Relaxed point defects in CaY2O4 (Fd-3m)

Each is one defect in a periodic cell, named by the atoms that it adds and removes. Nearby atoms may have rearranged, and its site needn't be the most stable one. Unless it was free, the lattice is the bulk crystal's, which may come from another functional.

One interstitial Sr atom (Ca8O32SrY16, charge +2), loosely relaxed in r2SCAN:
57
Lattice="0 0 9.5997 0 -9.5997 0 9.5997 0 0" pbc="T T T"
O 7.008 -9.397 0.129
O 4.892 -7.118 0.133
O 2.377 -4.625 0.142
O 0.078 -2.509 0.141
Sr 4.976 -4.301 0.219
Ca 1.157 -8.361 1.21
O 4.885 -9.395 2.246
O 7.038 -7.149 2.28
O 9.517 -4.641 2.289
Ca 7.045 -4.405 2.284
O 2.232 -2.514 2.255
Y 7.14 -9.59 2.382
Y 4.747 -7.185 2.44
Y 0.007 -2.295 2.415
O 2.467 -7.008 2.529
Y 2.298 -4.765 2.461
O 9.41 -0.063 2.534
O 4.686 -4.882 2.565
O 7.336 -2.242 2.588
Ca 3.607 -1.204 3.539
Ca 8.522 -6.217 3.76
O 4.636 -7.02 4.708
O 2.476 -4.93 4.689
O 9.435 -2.265 4.681
O 7.287 -0.067 4.654
Y 2.385 -7.255 4.782
O 7.047 -4.647 4.759
Y 9.58 -0.031 4.826
O 2.252 -9.51 4.885
Y 4.713 -4.765 4.867
O 4.892 -2.51 4.914
Y 7.169 -2.299 4.853
O 0.156 -7.409 5.002
Ca 5.97 -8.358 5.995
Ca 1.153 -3.573 5.996
O 2.17 -7.389 7.011
O 0.048 -9.511 7.098
Y 7.216 -4.764 7.136
O 7.01 -2.514 7.077
Y 4.732 -2.267 7.127
Y 9.541 -7.256 7.229
O 4.894 -4.626 7.213
Y 2.319 -0.02 7.156
O 7.286 -7.007 7.307
O 9.443 -4.931 7.316
O 2.465 -2.259 7.303
O 4.605 -0.031 7.295
Ca 3.405 -6.164 8.248
Ca 8.304 -1.207 8.45
O 4.529 -2.094 9.364
O 2.465 -0.031 9.445
O 9.468 -7.019 9.479
O 7.325 -4.881 9.528
Y 4.737 -9.506 9.571
Y 7.201 -7.188 9.585
Y 0.025 -4.764 9.553
Y 2.291 -2.267 9.571

One interstitial Sr atom (Ca8O32SrY16), loosely relaxed in r2SCAN:
57
Lattice="0 0 9.5997 0 -9.5997 0 9.5997 0 0" pbc="T T T"
O 7.008 -9.391 0.129
O 4.868 -7.139 0.109
O 2.367 -4.604 0.104
O 0.068 -2.501 0.137
Sr 4.955 -4.33 0.196
Ca 1.156 -8.354 1.213
O 4.885 -9.39 2.25
O 7.063 -7.173 2.308
O 9.521 -4.618 2.312
Ca 7.033 -4.408 2.276
O 2.241 -2.504 2.263
Y 7.146 -9.579 2.393
Y 4.756 -7.167 2.431
Y 2.33 -4.761 2.443
Y 0.001 -2.319 2.422
O 2.473 -7.015 2.516
O 9.421 -0.069 2.528
O 4.696 -4.897 2.551
O 7.326 -2.216 2.575
Ca 3.61 -1.199 3.541
Ca 8.541 -6.154 3.778
O 4.647 -7.03 4.702
O 2.449 -4.977 4.729
O 9.446 -2.256 4.689
O 7.283 -0.075 4.671
Y 2.384 -7.236 4.778
Y 4.741 -4.765 4.85
O 7.074 -4.62 4.756
Y 7.177 -2.323 4.85
Y 9.577 -0.03 4.823
O 2.253 -9.512 4.882
O 4.887 -2.502 4.906
O 0.146 -7.419 4.993
Ca 5.97 -8.351 5.996
Ca 1.156 -3.604 5.994
O 2.171 -7.404 7.015
O 0.046 -9.512 7.1
O 7.015 -2.506 7.091
Y 4.723 -2.29 7.132
Y 9.536 -7.234 7.23
Y 7.206 -4.76 7.169
O 4.865 -4.602 7.206
Y 2.32 -0.024 7.158
O 7.277 -7.015 7.311
O 9.493 -4.974 7.282
O 2.455 -2.251 7.294
O 4.609 -0.036 7.288
Ca 3.381 -6.116 8.221
Ca 8.302 -1.202 8.453
O 4.545 -2.082 9.383
O 9.461 -7.031 9.49
O 7.313 -4.899 9.543
O 2.451 -0.042 9.451
Y 4.729 -9.503 9.566
Y 7.193 -7.172 9.594
Y 0.007 -4.766 9.575
Y 2.297 -2.293 9.567

One interstitial Sr atom (Ca8O32SrY16, charge +1, atomic moments summing to 0.7 μB), loosely relaxed in r2SCAN:
57
Lattice="0 0 9.5997 0 -9.5997 0 9.5997 0 0" pbc="T T T"
O 7.007 -9.395 0.132
O 4.88 -7.131 0.123
O 2.372 -4.611 0.119
O 0.073 -2.504 0.14
Sr 4.966 -4.318 0.206
Ca 1.156 -8.358 1.211
O 4.887 -9.394 2.247
O 7.049 -7.163 2.293
O 9.524 -4.628 2.303
Ca 7.033 -4.405 2.276
O 2.238 -2.507 2.257
Y 7.145 -9.586 2.391
Y 4.748 -7.178 2.438
Y 0.005 -2.308 2.421
O 2.47 -7.013 2.522
Y 2.319 -4.762 2.45
O 9.416 -0.065 2.532
O 4.692 -4.893 2.558
O 7.335 -2.229 2.584
Ca 3.609 -1.201 3.54
Ca 8.531 -6.178 3.769
O 4.642 -7.029 4.705
O 2.459 -4.957 4.712
O 9.442 -2.26 4.687
O 7.287 -0.069 4.664
Y 2.385 -7.243 4.78
O 7.062 -4.63 4.76
Y 9.579 -0.03 4.825
O 2.252 -9.511 4.884
Y 4.729 -4.768 4.855
O 4.891 -2.506 4.909
Y 7.175 -2.31 4.852
O 0.15 -7.412 4.996
Ca 5.971 -8.355 5.997
Ca 1.156 -3.591 5.995
O 2.171 -7.394 7.012
O 0.047 -9.512 7.099
O 7.012 -2.509 7.084
Y 4.727 -2.278 7.128
Y 9.539 -7.244 7.228
Y 7.209 -4.762 7.158
O 4.876 -4.612 7.209
Y 2.318 -0.02 7.156
O 7.281 -7.013 7.311
O 9.472 -4.956 7.295
O 2.46 -2.253 7.298
O 4.605 -0.033 7.291
Ca 3.394 -6.137 8.234
Ca 8.302 -1.204 8.453
O 4.535 -2.089 9.37
O 2.458 -0.033 9.446
O 9.464 -7.027 9.484
O 7.319 -4.894 9.534
Y 4.732 -9.508 9.568
Y 7.198 -7.18 9.589
Y 0.013 -4.766 9.567
Y 2.293 -2.278 9.568
